Relaxed crystal structures

Zn4HfN4 (R-3m), relaxed in r2SCAN:
{"group": "R-3m", "cell": {"a": 3.283, "c": 35.978}, "sites": [["Zn", "6c", 0, 0, 0.1286], ["Zn", "6c", 0, 0, 0.4005], ["Hf", "3a", 0, 0, 0], ["N", "6c", 0, 0, 0.3008], ["N", "6c", 0, 0, 0.4529]]}

Zn4HfN4 (Cmcm), relaxed in r2SCAN:
{"group": "Cmcm", "cell": {"a": 8.641, "b": 7.61, "c": 6.726}, "sites": [["Hf", "4c", 0, 0.3471, 0.25], ["Zn", "8e", 0.1581, 0, 0], ["Zn", "8g", 0.3539, 0.2296, 0.25], ["N", "8f", 0, 0.2075, 0.9894], ["N", "8g", 0.2127, 0.4768, 0.25]]}

Zn4HfN4 (P2/c), relaxed in r2SCAN:
{"group": "P2/c", "cell": {"a": 5.489, "b": 6.871, "c": 5.757, "beta": 94.31}, "sites": [["Hf", "2e", 0, 0.1037, 0.25], ["N", "4g", 0.243, 0.107, 0.5838], ["N", "4g", 0.2102, 0.6547, 0.6208], ["Zn", "4g", 0.6125, 0.1615, 0.5602], ["Zn", "4g", 0.7797, 0.5845, 0.5423]]}

Zn4HfN4 (C2/m), relaxed in r2SCAN:
{"group": "C2/m", "cell": {"a": 5.802, "b": 10.045, "c": 10.982, "beta": 98.58}, "sites": [["Hf", "2a", 0, 0, 0], ["Hf", "4g", 0, 0.3226, 0], ["N", "4i", 0.3664, 0, 0.1029], ["N", "8j", 0.3583, 0.3375, 0.1032], ["N", "4i", 0.8344, 0, 0.3565], ["N", "8j", 0.8218, 0.3268, 0.3721], ["Zn", "4i", 0.6972, 0, 0.1874], ["Zn", "4i", 0.3221, 0, 0.2843], ["Zn", "8j", 0.4868, 0.3146, 0.2864], ["Zn", "8j", 0.2014, 0.3665, 0.4534]]}

Zn3N2 (Pmma), no spin, relaxed in r2SCAN:
{"group": "Pmma", "cell": {"a": 7.214, "b": 3.271, "c": 4.928}, "sites": [["N", "2a", 0, 0, 0], ["N", "2f", 0.25, 0.5, 0.464], ["Zn", "2e", 0.25, 0, 0.2358], ["Zn", "4j", 0.5648, 0.5, 0.2464]]}

Zn4HfN4 (P1), relaxed in r2SCAN:
{"group": "P1", "cell": {"a": 5.837, "b": 5.791, "c": 21.991, "alpha": 92.21, "beta": 84.24, "gamma": 119.9}, "sites": [["Hf", "1a", 0.761, 0, 0.718], ["Hf", "1a", 0.0975, 0.663, 0.7168], ["Hf", "1a", 0.4353, 0.3383, 0.7168], ["Hf", "1a", 0.6718, -0.014, 0.955], ["Hf", "1a", -0.02, 0.635, 0.9565], ["Hf", "1a", 0.3316, 0.3359, 0.9569], ["Zn", "1a", 0.0527, 0.0005, 0.8485], ["Zn", "1a", 0.3582, 0.6736, 0.8481], ["Zn", "1a", 0.6836, 0.3226, 0.8481], ["Zn", "1a", 0.8714, 0.0086, 0.0972], ["Zn", "1a", 0.3404, 0.6043, 0.1026], ["Zn", "1a", 0.6627, 0.3368, 0.1008], ["Zn", "1a", 0.271, -0.0311, 0.0495], ["Zn", "1a", 0.5523, 0.6802, 0.2222], ["Zn", "1a", 0.9477, 0.2404, 0.2205], ["Zn", "1a", 0.988, 0.6911, 0.1718], ["Zn", "1a", 0.3796, 0.097, 0.2165], ["Zn", "1a", 0.1923, 0.6429, 0.3071], ["Zn", "1a", 0.6283, 0.3826, 0.3088], ["Zn", "1a", 0.9576, 0.9625, 0.315], ["Zn", "1a", 0.5459, -0.0225, 0.3739], ["Zn", "1a", 0.2556, 0.3414, 0.3877], ["Zn", "1a", 0.2757, 0.7718, 0.4828], ["Zn", "1a", 0.4344, 0.321, 0.4892], ["Zn", "1a", 0.8541, 0.8932, 0.4759], ["Zn", "1a", 0.8706, 0.3833, 0.4387], ["Zn", "1a", 0.1393, 0.0082, 0.6172], ["Zn", "1a", 0.5924, 0.0093, 0.5788], ["Zn", "1a", 0.7255, 0.5796, 0.5803], ["Zn", "1a", 0.1262, 0.4296, 0.5777], ["N", "1a", -0.0094, -0.0138, 0.0039], ["N", "1a", 0.3169, 0.6629, 0.0032], ["N", "1a", 0.6369, 0.3064, 0.003], ["N", "1a", 0.3424, -0.0274, 0.132], ["N", "1a", 0.6632, 0.6593, 0.135], ["N", "1a", 0.98, 0.3461, 0.135], ["N", "1a", 0.5918, 0.0053, 0.2691], ["N", "1a", 0.9326, 0.6759, 0.2625], ["N", "1a", 0.2681, 0.3341, 0.2673], ["N", "1a", 0.8882, 0.0408, 0.398], ["N", "1a", 0.2157, 0.656, 0.3968], ["N", "1a", 0.5596, 0.3202, 0.3987], ["N", "1a", 0.1473, -0.0092, 0.5275], ["N", "1a", 0.4961, 0.6694, 0.53], ["N", "1a", 0.819, 0.3416, 0.531], ["N", "1a", 0.438, 0.0031, 0.6618], ["N", "1a", 0.7952, 0.6841, 0.6636], ["N", "1a", 0.1176, 0.3268, 0.6617], ["N", "1a", 0.0784, -0.0005, 0.7624], ["N", "1a", 0.4101, 0.6646, 0.7626], ["N", "1a", 0.7442, 0.3323, 0.7625], ["N", "1a", 0.3594, -0.0068, 0.8983], ["N", "1a", 0.6925, 0.6573, 0.901], ["N", "1a", 0.0259, 0.3262, 0.9009]]}

Zn4HfN4 (P1), relaxed in r2SCAN:
{"group": "P1", "cell": {"a": 5.844, "b": 5.804, "c": 10.976, "alpha": 84.92, "beta": 98.8, "gamma": 120}, "sites": [["Hf", "1a", 0.632, 0, 0.895], ["Hf", "1a", 0.9475, 0.6486, 0.8836], ["Hf", "1a", 0.2989, 0.3499, 0.8851], ["Zn", "1a", 0.9529, 0.0194, 0.1726], ["Zn", "1a", 0.4201, 0.6155, 0.1766], ["Zn", "1a", 0.7506, 0.3533, 0.1754], ["Zn", "1a", 0.3046, -0.0161, 0.0772], ["Zn", "1a", 0.137, 0.7003, 0.3307], ["Zn", "1a", 0.7248, 0.6961, 0.4158], ["Zn", "1a", 0.14, 0.2496, 0.418], ["Zn", "1a", 0.5847, 0.1206, 0.4082], ["Zn", "1a", 0.8987, 0.008, 0.6878], ["Zn", "1a", 0.3057, 0.0008, 0.6127], ["Zn", "1a", 0.4407, 0.5912, 0.6076], ["Zn", "1a", 0.8785, 0.4396, 0.6067], ["N", "1a", -0.015, 0.0006, -0.0119], ["N", "1a", 0.3125, 0.6756, -0.0138], ["N", "1a", 0.6322, 0.3197, -0.0144], ["N", "1a", 0.4484, -0.0195, 0.2447], ["N", "1a", 0.7764, 0.6675, 0.2495], ["N", "1a", 0.0961, 0.3597, 0.2488], ["N", "1a", 0.8335, 0.016, 0.5089], ["N", "1a", 0.1782, 0.6796, 0.5173], ["N", "1a", 0.5098, 0.344, 0.5149], ["N", "1a", 0.2345, 0.0049, 0.7807], ["N", "1a", 0.5986, 0.6806, 0.7815], ["N", "1a", 0.9188, 0.3276, 0.7813]]}

Zn4HfN4 (I213), relaxed in r2SCAN:
{"group": "I2_13", "cell": {"a": 9.659}, "sites": [["Hf", "8a", 0.8775, 0.8775, 0.8775], ["Zn", "8a", 0.1206, 0.1206, 0.1206], ["Zn", "24c", 0.853, 0.1136, 0.1176], ["N", "8a", -0.0012, -0.0012, -0.0012], ["N", "12b", 0.2364, 0, 0.25], ["N", "12b", 0.7395, 0, 0.25]]}

ZnHfN2 (I-42d), no spin, relaxed in r2SCAN:
{"group": "I-42d", "cell": {"a": 4.701, "c": 9.727}, "sites": [["Zn", "4a", 0, 0, 0], ["Hf", "4b", 0, 0, 0.5], ["N", "8d", 0.2535, 0.25, 0.125]]}

Zn4HfN4 (Pbam), no spin, relaxed in r2SCAN:
{"group": "Pbam", "cell": {"a": 5.346, "b": 12.262, "c": 3.241}, "sites": [["Hf", "2a", 0, 0, 0], ["N", "4h", 0.2213, 0.9205, 0.5], ["N", "4g", 0.2256, 0.1505, 0], ["Zn", "4g", 0.3523, 0.2973, 0], ["Zn", "4h", 0.0873, 0.6018, 0.5]]}

Zn4HfN4 (Pnnm), relaxed in r2SCAN:
{"group": "Pnnm", "cell": {"a": 5.244, "b": 12.279, "c": 3.271}, "sites": [["Zn", "4g", 0.0892, 0.3979, 0], ["Zn", "4g", 0.4388, 0.7052, 0], ["Hf", "2a", 0, 0, 0], ["N", "4g", 0.2059, 0.8339, 0], ["N", "4g", 0.2642, 0.5575, 0]]}

Zn4HfN4 (C2/m), no spin, relaxed in r2SCAN:
{"group": "C2/m", "cell": {"a": 12.683, "b": 3.326, "c": 5.369, "beta": 99.42}, "sites": [["Hf", "2a", 0, 0, 0], ["N", "4i", 0.1493, 0, 0.8331], ["N", "4i", 0.5617, 0, 0.2528], ["Zn", "4i", 0.6014, 0, 0.62], ["Zn", "4i", 0.6993, 0, 0.1515]]}

Zn4HfN4 (Pnma), relaxed in r2SCAN:
{"group": "Pnma", "cell": {"a": 24.815, "b": 3.296, "c": 5.297}, "sites": [["Hf", "4c", 0.1275, 0.25, 0.9297], ["N", "4c", 0.2078, 0.25, 0.7069], ["N", "4c", 0.0494, 0.25, 0.135], ["N", "4c", 0.8434, 0.25, 0.8487], ["N", "4c", 0.9023, 0.25, 0.3155], ["Zn", "4c", 0.8242, 0.25, 0.4935], ["Zn", "4c", 0.771, 0.25, 0.0269], ["Zn", "4c", 0.9261, 0.25, 0.6655], ["Zn", "4c", 0.9724, 0.25, 0.1637]]}

Zn4HfN4 (C2/c), relaxed in r2SCAN:
{"group": "C2/c", "cell": {"a": 22.403, "b": 6.952, "c": 6.109, "beta": 100.47}, "sites": [["Zn", "8f", 0.0444, 0.1168, 0.1184], ["Zn", "8f", 0.1496, 0.3548, 0.0363], ["Zn", "8f", 0.152, 0.1015, 0.5015], ["Zn", "8f", 0.2385, 0.3727, 0.7449], ["Hf", "8f", 0.0583, 0.3656, 0.6185], ["N", "8f", 0.0477, 0.3695, 0.951], ["N", "8f", 0.0582, 0.1153, 0.4465], ["N", "8f", 0.1554, 0.3795, 0.6984], ["N", "8f", 0.1792, 0.1227, 0.2062]]}

Zn4HfN4 (C2/c), relaxed in r2SCAN+rVV10:
{"group": "C2/c", "cell": {"a": 22.35, "b": 6.923, "c": 6.095, "beta": 100.46}, "sites": [["Zn", "8f", 0.0445, 0.1168, 0.1186], ["Zn", "8f", 0.1495, 0.3549, 0.0356], ["Zn", "8f", 0.1521, 0.1024, 0.5023], ["Zn", "8f", 0.2386, 0.3727, 0.7449], ["Hf", "8f", 0.0582, 0.3654, 0.6182], ["N", "8f", 0.0477, 0.3691, 0.951], ["N", "8f", 0.0582, 0.1148, 0.4459], ["N", "8f", 0.1554, 0.3792, 0.6981], ["N", "8f", 0.1791, 0.1227, 0.2064]]}
